Relaxed structures from a DFT study of interstitial H near the interface of SiO2 on 4H-SiC(1-100)

They can include metastable forms and reference structures, such as a clean host or a free molecule. Learned potentials proposed many of the starting structures, and made any amorphous part.

A periodic cell (C80H5O69Si112, charge +1), relaxed in r2SCAN:
266
Lattice="12.3112 0 0 0 10.0772 0 -0.1149 0.7693 25.09" pbc="T T T"
Si 7.628 5.168 0.187
Si 4.534 5.282 0.174
C 7.763 7.073 0.202
C 1.494 7.186 0.237
C 4.608 7.196 0.155
H 3.039 10.035 0.173
Si 10.753 5.147 0.348
Si 1.484 5.296 0.312
C 10.745 7.04 0.369
Si 6.1 2.696 1.137
Si 3.032 2.787 1.125
C 9.157 4.546 1.129
C 6.079 4.58 1.054
Si 3.059 7.768 1.128
Si 6.166 7.777 1.051
Si 9.189 2.701 1.225
Si 12.299 2.655 1.157
C 12.304 4.541 1.174
C 3.039 4.68 1.185
Si 9.216 7.763 1.194
Si 12.285 7.765 1.179
C 3.047 9.636 1.198
C 12.238 9.643 1.191
C 6.171 9.66 1.159
C 9.196 9.658 1.178
Si 1.502 0.2 2.038
Si 4.597 0.209 2.02
C 1.531 2.093 2.033
C 4.556 2.107 2.008
Si 7.668 0.195 2.087
Si 10.727 0.191 2.092
C 7.637 2.091 2.07
C 10.747 2.086 2.073
Si 6.113 5.223 2.874
Si 9.183 5.218 2.914
Si 12.285 5.207 2.946
Si 3.048 5.257 2.946
C 3.056 7.144 2.919
C 6.151 7.122 2.854
C 9.21 7.114 2.947
C 12.288 7.108 2.942
Si 1.515 2.713 3.815
Si 4.574 2.716 3.798
Si 7.654 2.712 3.828
Si 10.744 2.709 3.833
C 1.513 4.602 3.843
C 4.588 4.606 3.808
C 7.647 4.6 3.804
C 10.73 4.597 3.818
Si 7.666 7.742 3.808
Si 10.749 7.738 3.832
Si 1.515 7.754 3.82
Si 4.606 7.759 3.779
C 1.502 9.641 3.822
C 4.598 9.647 3.805
C 7.671 9.63 3.847
C 10.738 9.627 3.853
Si 3.049 0.191 4.695
Si 6.127 0.193 4.705
Si 9.206 0.188 4.731
Si 12.281 0.191 4.719
C 3.045 2.087 4.702
C 6.115 2.087 4.695
C 9.203 2.086 4.721
C 12.283 2.088 4.714
Si 1.504 5.233 5.613
Si 4.589 5.234 5.581
Si 7.659 5.232 5.584
Si 10.736 5.232 5.594
C 1.511 7.127 5.608
C 4.598 7.13 5.573
C 7.668 7.124 5.591
C 10.746 7.122 5.61
Si 3.041 2.712 6.47
Si 6.124 2.71 6.46
Si 9.209 2.712 6.492
Si 12.275 2.713 6.485
C 3.051 4.602 6.497
C 6.12 4.598 6.47
C 9.203 4.602 6.487
C 12.265 4.603 6.502
Si 3.058 7.749 6.476
Si 12.279 7.75 6.497
Si 6.134 7.752 6.469
Si 9.208 7.75 6.487
C 3.046 9.637 6.48
C 6.132 9.639 6.483
C 9.213 9.638 6.507
C 12.28 9.637 6.499
C 4.586 2.084 7.332
Si 4.588 10.265 7.35
C 1.495 2.086 7.365
C 7.664 2.087 7.36
C 10.75 2.096 7.407
Si 1.505 10.269 7.371
Si 7.672 10.27 7.37
Si 10.751 10.274 7.396
Si 6.122 5.231 8.233
C 6.143 7.123 8.247
Si 3.049 5.23 8.276
Si 9.206 5.236 8.263
Si 12.255 5.234 8.28
C 3.059 7.124 8.271
C 9.21 7.128 8.271
C 12.27 7.126 8.289
Si 1.482 2.704 9.13
Si 4.59 2.71 9.079
Si 7.665 2.713 9.123
C 7.654 4.601 9.109
Si 4.62 7.739 9.136
Si 1.509 7.752 9.146
Si 7.675 7.755 9.148
C 4.594 9.622 9.124
Si 10.751 2.722 9.194
C 1.483 4.594 9.151
C 4.603 4.599 9.17
C 10.721 4.613 9.224
Si 10.73 7.757 9.182
C 1.499 9.638 9.159
C 7.682 9.64 9.15
C 10.757 9.646 9.183
C 3.049 2.056 9.926
C 6.106 2.071 9.961
C 9.195 2.091 10.038
Si 3.058 10.235 10.002
Si 6.128 10.264 9.991
C -0.013 2.106 10.129
Si -0.023 10.278 10.09
Si 9.219 10.282 10.05
Si 7.645 5.245 10.849
Si 1.463 5.243 10.905
C 1.514 7.133 10.932
C 4.661 7.118 10.934
C 7.68 7.139 10.941
Si 4.64 5.227 10.967
Si 10.709 5.268 11.028
C 10.712 7.158 11
Si 3.028 2.7 11.619
Si 6.073 2.67 11.701
C 3.021 4.59 11.744
Si 9.213 2.691 11.81
C 9.108 4.574 11.808
Si 3.104 7.718 11.755
Si -0.031 7.773 11.814
Si 6.176 7.802 11.832
C 3.074 9.582 11.792
C 6.139 9.676 11.766
C 9.224 9.7 11.844
Si -0.021 2.758 11.947
C 6.193 4.546 11.859
C 12.255 4.655 11.941
Si 9.178 7.826 11.873
C -0.016 9.634 11.895
C 4.52 2.094 12.598
C 7.604 2.116 12.633
C 1.617 2.051 12.68
C 10.733 2.088 12.742
Si 1.57 10.216 12.703
Si 4.595 10.267 12.65
Si 7.653 10.33 12.669
Si 10.764 10.288 12.811
O 8.668 4.961 13.199
O 3.255 6.949 13.229
O -0.061 7.112 13.321
Si 2.905 5.382 13.389
Si 7.139 4.42 13.497
O 6.389 7.481 13.468
O 8.979 7.571 13.507
Si 0.051 5.515 13.624
H 10.663 2.479 13.768
O 7.301 2.825 13.896
O 2.148 2.52 13.999
Si 3.78 2.695 14.139
H 4.621 9.83 14.064
O 1.542 5.224 14.203
O 1.756 9.692 14.226
O 7.604 9.732 14.188
O 3.975 4.446 14.322
Si 7.664 8.106 14.329
O 10.835 9.8 14.378
H 4.967 4.77 14.454
O 6.306 4.994 14.79
O 11.371 5.121 14.832
O 4.346 2.173 15.52
Si 1.802 8.976 15.675
O 2.855 7.722 15.756
O 7.651 7.814 15.915
Si 11.21 9.386 15.909
O 0.273 8.506 15.977
O 11.081 3.105 16.449
Si 11.415 4.689 16.394
Si 6.177 5.143 16.445
O 5.16 6.398 16.551
O 9.974 8.643 16.621
O 2.345 10.094 16.733
O 11.543 0.608 16.793
O 7.681 5.187 16.917
Si 4.029 7.515 16.876
Si 4.284 2.845 17.002
O 5.573 3.806 17.124
O 3.034 3.852 17.121
O 0.562 4.922 17.089
O 4.672 9.007 17.131
O 10.29 5.475 17.228
Si 8.504 8.337 17.235
Si 11.745 2.026 17.463
O 0.993 2.409 17.693
Si 3.623 10.128 17.744
Si 1.591 3.91 17.845
O 4.234 1.544 17.955
Si 8.861 5.501 17.974
O 7.775 9.619 17.954
O 3.261 7.086 18.235
O 8.6 7.088 18.307
O 11.075 2.148 18.916
O 8.786 4.334 19.101
O 3.184 9.579 19.2
O 1.832 4.318 19.381
Si 8.018 10.184 19.497
Si 3.332 7.999 19.582
O 9.594 9.774 19.602
O 7.88 1.765 19.779
O 4.818 7.761 20.153
Si 8.537 3.233 20.308
O 11.69 8.15 20.347
Si 11.291 2.161 20.524
O 2.078 7.593 20.48
O 7.014 9.296 20.463
Si 10.67 9.369 20.741
Si 1.215 4.332 20.881
O 0.211 3.073 21.018
O 11.529 10.718 21.037
O 9.908 2.805 21.058
O 0.387 5.725 21.054
Si 0.601 7.333 21.079
Si 6.112 8.054 21.076
O 6.931 6.66 21.236
O 7.785 4.171 21.433
O 2.448 4.143 21.945
O 9.666 8.98 21.936
Si 7.804 5.639 22.164
O 9.241 6.427 22.342
O 5.493 8.338 22.533
O 0.611 7.893 22.58
Si 9.372 7.894 23.065
O 2.935 8.96 23.107
Si 2.75 4.508 23.494
Si 1.405 8.792 23.644
Si 4.472 8.93 23.614
O 7.316 5.463 23.713
O 0.768 10.306 23.681
O 4.964 10.496 23.737
O 4.099 5.42 23.754
O 7.646 0.903 23.856
O 10.494 0.876 23.885
O 1.462 5.422 23.903
O 7.994 8.242 23.898
H 10.694 5.496 24.029
O 10.649 8.132 24.041
Si 11.984 1.042 24.561
Si 6.17 1.121 24.552
Si 9.07 1.21 24.598
O 2.862 3.261 24.569
O 5.959 2.731 24.748
O -0.091 2.661 24.766
O 9.08 2.832 24.814

A periodic cell (C80H5O69Si112, net moment 1 μB), relaxed in r2SCAN:
266
Lattice="12.3112 0 0 0 10.0772 0 -0.1149 0.7693 25.09" pbc="T T T"
Si 7.629 5.17 0.186
Si 4.535 5.283 0.172
C 7.766 7.075 0.202
C 1.496 7.188 0.236
C 4.611 7.197 0.153
H 3.041 10.036 0.173
Si 10.755 5.149 0.349
Si 1.485 5.298 0.313
C 10.748 7.041 0.371
Si 6.102 2.697 1.137
Si 3.033 2.788 1.124
C 9.159 4.546 1.128
C 6.081 4.582 1.052
Si 3.062 7.769 1.128
Si 6.168 7.778 1.052
Si 9.19 2.703 1.225
Si 12.301 2.656 1.159
C -0.005 4.542 1.175
C 3.041 4.682 1.184
Si 9.219 7.764 1.196
Si 12.287 7.766 1.182
C 3.049 9.637 1.197
C 12.24 9.644 1.191
C 6.173 9.661 1.159
C 9.197 9.659 1.177
Si 1.504 0.201 2.04
Si 4.598 0.21 2.021
C 1.534 2.093 2.031
C 4.557 2.108 2.006
Si 7.67 0.196 2.088
Si 10.728 0.192 2.094
C 7.638 2.092 2.068
C 10.748 2.087 2.072
Si 6.115 5.224 2.875
Si 9.185 5.218 2.915
Si 12.288 5.207 2.949
Si 3.051 5.257 2.947
C 3.058 7.145 2.917
C 6.153 7.123 2.852
C 9.211 7.115 2.947
C 12.29 7.108 2.942
Si 1.518 2.713 3.816
Si 4.575 2.717 3.799
Si 7.655 2.712 3.829
Si 10.745 2.71 3.834
C 1.516 4.603 3.842
C 4.59 4.607 3.807
C 7.648 4.601 3.802
C 10.731 4.597 3.816
Si 7.667 7.742 3.811
Si 10.751 7.739 3.835
Si 1.517 7.754 3.823
Si 4.607 7.759 3.782
C 1.504 9.642 3.82
C 4.599 9.648 3.804
C 7.672 9.63 3.846
C 10.739 9.627 3.852
Si 3.051 0.191 4.698
Si 6.128 0.194 4.708
Si 9.206 0.188 4.733
Si 12.283 0.191 4.721
C 3.048 2.088 4.701
C 6.116 2.088 4.694
C 9.203 2.086 4.718
C 12.285 2.088 4.71
Si 1.509 5.233 5.617
Si 4.591 5.234 5.586
Si 7.66 5.232 5.587
Si 10.738 5.231 5.596
C 1.513 7.127 5.606
C 4.6 7.131 5.572
C 7.668 7.125 5.589
C 10.746 7.122 5.608
Si 3.045 2.713 6.474
Si 6.125 2.712 6.464
Si 9.209 2.711 6.494
Si 12.278 2.713 6.484
C 3.055 4.603 6.498
C 6.122 4.599 6.47
C 9.205 4.601 6.484
C 12.27 4.602 6.496
Si -0.031 7.749 6.5
Si 3.06 7.749 6.481
Si 9.208 7.749 6.49
Si 6.134 7.752 6.474
C -0.03 9.636 6.496
C 3.048 9.638 6.479
C 6.132 9.639 6.481
C 9.213 9.638 6.504
C 4.589 2.087 7.335
C 1.498 2.086 7.36
C 7.663 2.087 7.359
C 10.751 2.093 7.397
Si 1.507 10.269 7.374
Si 4.59 10.268 7.356
Si 7.671 10.27 7.374
Si 10.751 10.271 7.396
Si 6.119 5.231 8.244
C 6.142 7.124 8.247
Si 3.058 5.229 8.289
Si 9.209 5.234 8.264
Si 12.263 5.231 8.28
C 3.06 7.124 8.268
C 9.209 7.127 8.269
C 12.271 7.124 8.284
Si 1.487 2.705 9.131
Si 4.592 2.718 9.09
Si 7.662 2.713 9.13
C 1.488 4.594 9.15
C 7.657 4.602 9.105
Si 1.51 7.749 9.15
Si 4.618 7.741 9.142
C 4.595 9.625 9.123
C 7.679 9.639 9.148
Si 10.753 2.718 9.187
C 4.61 4.604 9.185
C 10.729 4.61 9.21
Si 7.673 7.754 9.153
Si 10.73 7.753 9.184
C 1.5 9.636 9.154
C 10.756 9.642 9.176
C 3.051 2.055 9.92
C 6.108 2.076 9.971
C 9.197 2.082 10.023
Si 3.058 10.237 10.008
Si 6.126 10.269 9.998
Si 9.217 10.275 10.049
C -0.015 2.102 10.111
Si -0.023 10.275 10.086
Si 7.665 5.245 10.849
Si 1.48 5.238 10.919
C 1.511 7.131 10.923
C 4.657 7.13 10.931
C 7.679 7.139 10.942
Si 4.641 5.239 11.031
Si 10.728 5.26 11.019
C 10.711 7.152 10.994
Si 3.029 2.702 11.621
Si 6.065 2.658 11.731
C 3.018 4.582 11.748
Si 9.216 2.682 11.793
C 9.136 4.56 11.779
Si 3.092 7.714 11.772
Si -0.031 7.764 11.812
Si 6.169 7.812 11.835
C 3.069 9.58 11.789
C 6.137 9.683 11.768
C 9.223 9.692 11.84
Si -0.015 2.757 11.931
C 6.256 4.523 11.87
C -0.044 4.651 11.931
Si 9.178 7.817 11.879
C -0.022 9.626 11.883
C 4.508 2.093 12.609
C 7.614 2.107 12.639
C 1.604 2.044 12.656
C 10.735 2.087 12.72
Si 1.564 10.22 12.691
Si 4.585 10.277 12.659
Si 7.654 10.322 12.677
H 5.008 5.572 12.785
Si 10.763 10.291 12.796
O 8.741 4.929 13.164
O 3.191 6.976 13.242
O 12.239 7.105 13.314
Si 3.019 5.353 13.451
O 6.382 7.503 13.465
O 8.972 7.556 13.511
Si 7.214 4.416 13.552
Si 0.096 5.508 13.62
H 10.664 2.48 13.745
O 7.349 2.808 13.909
O 2.103 2.501 13.965
Si 3.741 2.762 14.149
H 4.619 9.811 14.06
O 1.577 5.241 14.188
O 1.724 9.707 14.22
O 7.616 9.719 14.195
Si 7.657 8.089 14.342
O 3.965 4.383 14.38
O 10.822 9.824 14.369
O 11.393 5.09 14.806
O 6.66 5.108 14.866
O 4.188 2.051 15.504
Si 1.762 8.988 15.665
O 2.791 7.728 15.753
O 7.649 7.804 15.934
Si 11.188 9.404 15.897
O 0.236 8.511 15.963
Si 11.342 4.68 16.369
Si 6.112 5.147 16.387
O 11.026 3.092 16.453
O 5.078 6.396 16.45
O 9.954 8.666 16.603
O 2.284 10.09 16.749
O 11.517 0.609 16.807
Si 3.989 7.512 16.837
Si 4.201 2.822 16.93
O 5.496 3.763 16.955
O 2.966 3.851 17.111
O 0.456 4.926 17.139
O 10.126 5.448 17.09
O 4.627 9.011 17.101
Si 8.505 8.344 17.243
O 7.422 5.262 17.277
Si 11.702 2.03 17.472
O 0.942 2.418 17.716
Si 3.588 10.136 17.726
Si 1.537 3.923 17.841
O 4.179 1.557 17.949
Si 8.803 5.528 18.02
O 7.773 9.633 17.96
O 3.262 7.081 18.225
O 8.677 7.138 18.35
O 11.035 2.147 18.933
O 8.9 4.361 19.161
O 3.177 9.576 19.193
O 1.806 4.336 19.378
Si 8.021 10.201 19.496
Si 3.335 7.999 19.562
O 9.596 9.789 19.611
O 7.893 1.783 19.781
O 4.819 7.769 20.15
Si 8.565 3.243 20.323
O 11.695 8.151 20.342
Si 11.285 2.156 20.535
O 2.087 7.586 20.477
O 7.017 9.312 20.47
Si 10.676 9.37 20.736
Si 1.204 4.337 20.877
O 0.204 3.075 21.023
O 11.544 10.712 21.04
O 9.908 2.78 21.108
O 0.381 5.73 21.071
Si 0.609 7.337 21.073
Si 6.114 8.065 21.067
O 6.939 6.673 21.236
O 7.787 4.175 21.441
O 2.441 4.146 21.943
O 9.676 8.979 21.937
Si 7.805 5.645 22.161
O 9.245 6.427 22.349
O 5.496 8.341 22.53
O 0.616 7.903 22.575
Si 9.377 7.895 23.065
O 2.938 8.965 23.11
Si 2.747 4.511 23.489
Si 1.407 8.795 23.643
Si 4.476 8.931 23.611
O 7.313 5.471 23.712
O 0.773 10.311 23.684
O 4.966 10.498 23.736
O 4.098 5.422 23.752
O 7.648 0.904 23.857
O 10.497 0.876 23.887
O 1.461 5.426 23.904
O 8.001 8.247 23.9
H 10.699 5.498 24.03
O 10.654 8.133 24.043
Si 11.986 1.043 24.563
Si 6.172 1.122 24.553
Si 9.072 1.211 24.598
O 2.862 3.264 24.567
O 5.961 2.732 24.747
O -0.09 2.663 24.767
O 9.082 2.833 24.813

A periodic cell (C80H5O69Si112, net moment 1 μB), relaxed in r2SCAN:
266
Lattice="12.3112 0 0 0 10.0772 0 -0.1149 0.7693 25.09" pbc="T T T"
Si 7.627 5.173 0.19
Si 4.533 5.285 0.174
C 7.765 7.078 0.203
C 1.493 7.19 0.233
C 4.61 7.199 0.152
H 3.039 10.039 0.174
Si 1.483 5.299 0.313
Si 10.752 5.15 0.351
C 10.747 7.042 0.371
Si 6.1 2.7 1.14
Si 3.031 2.79 1.127
C 9.156 4.549 1.131
C 6.079 4.585 1.056
Si 3.059 7.771 1.126
Si 6.166 7.781 1.053
Si 9.188 2.705 1.229
Si 12.298 2.658 1.161
C 12.303 4.544 1.175
C 3.038 4.684 1.185
Si 9.217 7.767 1.197
Si 12.285 7.768 1.182
C 3.046 9.639 1.197
C 12.237 9.646 1.193
C 6.17 9.664 1.16
C 9.195 9.662 1.18
Si 1.502 0.203 2.042
Si 4.596 0.212 2.023
C 1.531 2.095 2.033
C 4.555 2.111 2.009
Si 7.667 0.198 2.091
Si 10.726 0.194 2.097
C 7.636 2.095 2.071
C 10.745 2.089 2.076
Si 6.112 5.227 2.877
Si 9.181 5.221 2.917
Si 12.282 5.21 2.948
Si 3.047 5.26 2.948
C 3.054 7.148 2.916
C 6.15 7.126 2.853
C 9.208 7.118 2.948
C 12.286 7.111 2.942
Si 1.514 2.716 3.818
Si 4.573 2.72 3.803
Si 7.652 2.716 3.833
Si 10.741 2.713 3.839
C 1.51 4.605 3.837
C 4.587 4.611 3.808
C 7.645 4.604 3.804
C 10.726 4.6 3.82
Si 7.664 7.745 3.812
Si 10.747 7.741 3.838
Si 1.513 7.757 3.822
Si 4.604 7.762 3.783
C 1.501 9.645 3.821
C 7.668 9.634 3.848
C 4.596 9.651 3.805
C 10.735 9.631 3.856
Si 3.048 0.195 4.699
Si 6.124 0.197 4.711
Si 9.202 0.191 4.738
Si 12.28 0.194 4.723
C 3.046 2.09 4.705
C 6.113 2.091 4.698
C 9.198 2.089 4.724
C 12.282 2.091 4.712
Si 1.498 5.236 5.608
Si 4.587 5.238 5.586
Si 7.656 5.236 5.589
Si 10.729 5.234 5.601
C 1.507 7.131 5.605
C 4.595 7.135 5.572
C 7.664 7.128 5.59
C 10.74 7.125 5.612
Si 3.042 2.716 6.478
Si 6.122 2.716 6.469
Si 9.202 2.715 6.502
Si 12.274 2.716 6.486
C 3.041 4.606 6.481
C 6.121 4.603 6.472
C 9.196 4.605 6.493
C 12.263 4.606 6.495
Si 3.053 7.755 6.479
Si 6.13 7.756 6.476
Si 9.201 7.753 6.495
Si 12.275 7.752 6.502
C 3.044 9.643 6.48
C 6.128 9.643 6.484
C 9.207 9.642 6.509
C 12.278 9.64 6.498
C 4.59 2.089 7.344
C 1.495 2.091 7.363
C 7.656 2.093 7.372
C 10.748 2.095 7.398
Si 1.504 10.273 7.377
Si 4.587 10.274 7.358
Si 7.665 10.274 7.382
Si 10.747 10.274 7.398
Si 6.12 5.236 8.245
C 6.136 7.129 8.248
Si 3.032 5.235 8.258
Si 9.194 5.237 8.279
Si 12.252 5.235 8.278
C 3.051 7.132 8.265
C 9.199 7.13 8.274
C 12.265 7.128 8.287
Si 1.484 2.71 9.134
Si 4.596 2.715 9.104
Si 7.654 2.721 9.148
C 1.476 4.6 9.147
C 4.576 4.604 9.122
C 7.65 4.61 9.144
Si 4.611 7.755 9.138
C 4.593 9.639 9.126
Si 10.75 2.719 9.186
C 10.721 4.61 9.208
Si 1.504 7.754 9.153
Si 7.663 7.756 9.163
Si 10.723 7.753 9.187
C 1.498 9.641 9.158
C 7.67 9.643 9.156
C 10.753 9.642 9.178
C 3.048 2.062 9.928
C 6.115 2.1 10.027
C 9.196 2.078 10.017
Si 3.055 10.243 10.014
Si 6.122 10.286 10.015
Si 9.213 10.272 10.05
C -0.018 2.107 10.115
Si -0.027 10.279 10.088
Si 1.459 5.245 10.919
Si 4.572 5.244 10.891
Si 7.623 5.25 10.919
C 1.503 7.137 10.933
C 4.637 7.135 10.915
Si 10.71 5.25 11.015
C 7.666 7.146 10.952
C 10.701 7.146 10.994
Si 3.031 2.714 11.628
C 3.006 4.603 11.735
Si 6.071 2.736 11.812
Si 9.206 2.674 11.778
C 9.127 4.542 11.808
C 6.087 4.6 11.758
Si 3.095 7.718 11.771
Si -0.043 7.769 11.812
Si 6.152 7.804 11.842
C 3.068 9.588 11.799
C 6.125 9.68 11.775
C 9.224 9.681 11.84
Si -0.022 2.759 11.935
C 12.249 4.654 11.939
Si 9.168 7.811 11.878
C -0.024 9.632 11.884
C 4.505 2.107 12.626
C 1.604 2.06 12.666
C 7.637 2.11 12.674
C 10.727 2.084 12.717
Si 1.562 10.23 12.695
Si 4.584 10.292 12.67
Si 7.652 10.312 12.664
H 6.053 4.98 12.788
Si 10.758 10.288 12.793
O 8.938 4.847 13.241
O 3.276 6.946 13.225
O 12.223 7.114 13.317
Si 2.984 5.354 13.443
O 6.353 7.481 13.474
O 8.951 7.525 13.505
Si 0.071 5.517 13.626
H 10.663 2.466 13.745
O 2.107 2.538 13.971
O 7.635 2.607 14.051
Si 3.751 2.798 14.148
H 4.615 9.821 14.071
O 1.559 5.263 14.191
O 1.718 9.705 14.22
O 7.611 9.699 14.181
O 4.002 4.427 14.321
Si 7.638 8.069 14.337
O 10.826 9.824 14.366
Si 8.148 4.106 14.474
O 11.396 5.109 14.838
O 6.808 4.937 14.941
O 4.206 2.097 15.504
O 2.79 7.717 15.739
Si 1.763 8.981 15.661
O 7.657 7.793 15.936
Si 11.193 9.408 15.893
O 0.237 8.509 15.965
Si 11.334 4.688 16.397
Si 6.137 5.132 16.416
O 5.096 6.381 16.361
O 11.029 3.098 16.471
O 9.957 8.675 16.599
O 2.295 10.083 16.738
O 11.525 0.613 16.802
Si 4.013 7.494 16.796
Si 4.201 2.83 16.946
O 5.491 3.774 17.018
O 2.959 3.854 17.108
O 10.109 5.453 17.109
O 4.641 8.999 17.063
O 0.447 4.932 17.17
Si 8.511 8.352 17.243
O 7.374 5.313 17.404
Si 11.706 2.029 17.482
O 0.944 2.418 17.727
Si 3.605 10.119 17.704
O 4.18 1.544 17.939
Si 1.537 3.924 17.853
O 7.777 9.642 17.956
Si 8.803 5.55 18.068
O 3.317 7.049 18.197
O 8.707 7.167 18.37
O 11.037 2.138 18.942
O 8.929 4.37 19.193
O 3.2 9.546 19.167
O 1.82 4.329 19.389
Si 3.356 7.969 19.537
Si 8.026 10.202 19.496
O 9.601 9.791 19.612
O 7.9 1.786 19.785
O 4.83 7.749 20.151
Si 8.574 3.24 20.34
O 11.702 8.145 20.331
O 2.092 7.561 20.435
Si 11.29 2.146 20.544
O 7.02 9.31 20.466
Si 10.682 9.363 20.732
Si 1.209 4.331 20.884
O 0.209 3.068 21.026
O 11.553 10.701 21.043
O 9.914 2.766 21.124
O 0.384 5.724 21.071
Si 0.62 7.331 21.057
Si 6.121 8.06 21.068
O 6.95 6.671 21.241
O 7.79 4.168 21.456
O 2.443 4.141 21.949
O 9.682 8.966 21.932
Si 7.809 5.641 22.17
O 9.25 6.419 22.358
O 5.499 8.343 22.528
O 0.634 7.907 22.555
Si 9.383 7.891 23.066
O 2.941 8.97 23.109
Si 2.747 4.51 23.495
Si 1.409 8.797 23.638
Si 4.479 8.933 23.61
O 7.311 5.472 23.717
O 0.77 10.31 23.683
O 4.968 10.499 23.736
O 4.098 5.423 23.755
O 7.647 0.906 23.859
O 10.495 0.876 23.888
O 1.46 5.425 23.905
O 8.007 8.246 23.901
H 10.695 5.497 24.033
O 10.662 8.131 24.042
Si 11.984 1.043 24.564
Si 6.172 1.125 24.555
Si 9.071 1.213 24.601
O 2.862 3.264 24.571
O 5.96 2.735 24.749
O -0.092 2.663 24.769
O 9.081 2.835 24.816
